Relaxed structures: Fm-3m Ca(100) on Fm-3m TaN(100)

5 cells of Ca(100) on 8 of TaN(100), with [031] along [001]; the film is strained by −0.1% and −0.1% in the plane and +0.0% along its normal. The learned potential PET-MAD placed the film on the substrate, for up to three pairs of terminations. DFT then relaxed up to 6 Å on each side of the interface, with the rest of the substrate held and the rest of the film rigid, and the same atoms of each slab alone.

The interface (Ca25N48Ta48), relaxed in r2SCAN+rVV10:
121
Lattice="6.2063 6.2063 0 -6.2063 6.2063 0 0 0 38.4" pbc="T T F"
N -0.277 3.003 6.664
N 2.826 3.003 6.664
N -3.381 6.106 6.664
N -0.277 6.106 6.664
N 2.826 6.106 6.664
N 5.929 6.106 6.664
N -0.277 9.209 6.664
N 2.826 9.209 6.664
Ta 1.272 1.448 7.025
Ta -1.831 4.551 7.025
Ta 1.272 4.551 7.025
Ta 4.376 4.551 7.025
Ta -1.831 7.654 7.025
Ta 1.272 7.654 7.025
Ta 4.376 7.654 7.025
Ta 1.272 10.757 7.025
Ta -0.238 3.025 8.95
Ta 2.865 3.025 8.95
Ta -3.341 6.128 8.95
Ta -0.238 6.128 8.95
Ta 2.865 6.128 8.95
Ta 5.969 6.128 8.95
Ta -0.238 9.231 8.95
Ta 2.865 9.231 8.95
N 1.314 1.476 9.201
N -1.789 4.58 9.201
N 1.314 4.58 9.201
N 4.418 4.579 9.201
N -1.789 7.683 9.201
N 1.314 7.683 9.201
N 4.418 7.683 9.201
N 1.314 10.786 9.201
N -0.301 3.011 11.205
N 2.802 3.011 11.205
N -3.404 6.114 11.205
N -0.301 6.114 11.205
N 2.802 6.114 11.205
N 5.905 6.114 11.205
N -0.301 9.217 11.205
N 2.802 9.217 11.205
Ta 1.259 1.462 11.416
Ta -1.844 4.565 11.416
Ta 1.259 4.565 11.416
Ta 4.362 4.565 11.416
Ta -1.844 7.668 11.416
Ta 1.259 7.668 11.416
Ta 4.362 7.668 11.416
Ta 1.259 10.771 11.416
Ta -0.015 0.055 13.372
Ta -0.102 3.05 13.404
Ta -3.126 3.157 13.381
Ta 3.079 3.167 13.386
Ta -3.209 6.165 13.394
Ta 2.994 6.166 13.39
Ta -0.008 6.29 13.371
Ta -0.069 9.289 13.391
N 1.431 4.627 13.645
N -1.569 4.705 13.623
N -1.652 7.748 13.624
N 4.539 7.717 13.642
N 1.529 1.59 13.661
N 4.63 4.694 13.651
N 1.526 7.808 13.7
N 1.452 10.84 13.693
N -0.184 3.051 15.635
N 2.918 6.144 15.641
N -3.277 6.191 15.627
N 3.057 3.105 15.685
N 6.138 6.192 15.67
N -0.04 6.255 15.654
N -0.17 9.289 15.717
N 3.052 9.319 15.663
Ta -1.651 4.721 15.803
Ta -1.677 7.665 15.841
Ta 1.45 1.564 15.867
Ta 1.399 4.62 15.866
Ta 4.552 4.72 15.859
Ta 4.511 7.643 15.859
Ta 1.469 7.791 15.913
Ta 1.411 10.804 15.928
Ta 0.019 3.155 17.752
Ta -0.156 6.032 17.824
Ta -3.226 6.1 17.769
Ta 2.998 6.316 17.822
Ta 2.983 9.3 17.828
Ta 0.029 0.055 17.868
Ta 2.829 3.161 17.862
Ta -0.01 9.246 17.913
N 4.554 4.662 18.01
N -1.695 7.748 18.008
N -1.581 1.595 18.074
N -1.66 4.566 18.086
N 1.502 1.549 18.229
N 1.407 7.687 18.218
N 1.454 4.725 18.256
N 1.464 10.835 18.277
Ca -1.178 2.051 20.43
Ca 4.447 4.793 20.409
Ca -2.308 7.64 20.379
Ca 1.256 6.948 20.539
Ca 1.73 10.634 20.634
Ca 1.966 3.911 23.234
Ca -1.672 5.162 23.303
Ca -5.483 6.52 23.416
Ca -0.461 8.946 23.441
Ca 3.228 7.664 23.529
Ca -0.487 2.718 26.117
Ca 4.479 5.2 26.117
Ca 0.755 6.441 26.117
Ca -2.969 7.683 26.117
Ca 1.996 10.165 26.117
Ca 1.994 3.956 28.88
Ca -1.73 5.198 28.88
Ca -5.454 6.439 28.88
Ca 3.235 7.68 28.88
Ca -0.488 8.921 28.88
Ca -0.486 2.713 31.566
Ca 4.479 5.195 31.566
Ca 0.756 6.437 31.566
Ca -2.968 7.678 31.566
Ca 1.997 10.161 31.566

The strained slab of Fm-3m Ca(100) alone (Ca25), relaxed in r2SCAN+rVV10:
25
Lattice="6.2063 6.2063 0 -6.2063 6.2063 0 0 0 24" pbc="T T F"
Ca -0.635 2.696 6.552
Ca 4.33 5.178 6.552
Ca 0.607 6.42 6.552
Ca -3.117 7.661 6.552
Ca 1.848 10.143 6.552
Ca 1.845 3.939 9.238
Ca -1.879 5.18 9.238
Ca -5.602 6.422 9.238
Ca 3.086 7.663 9.238
Ca -0.637 8.904 9.238
Ca -0.636 2.701 12
Ca 4.329 5.183 12
Ca 0.605 6.424 12
Ca -3.118 7.666 12
Ca 1.847 10.148 12
Ca 1.845 3.939 14.762
Ca -1.879 5.181 14.762
Ca -5.603 6.422 14.762
Ca 3.086 7.663 14.762
Ca -0.638 8.905 14.762
Ca -0.635 2.696 17.448
Ca 4.33 5.178 17.448
Ca 0.606 6.42 17.448
Ca -3.117 7.661 17.448
Ca 1.848 10.143 17.448
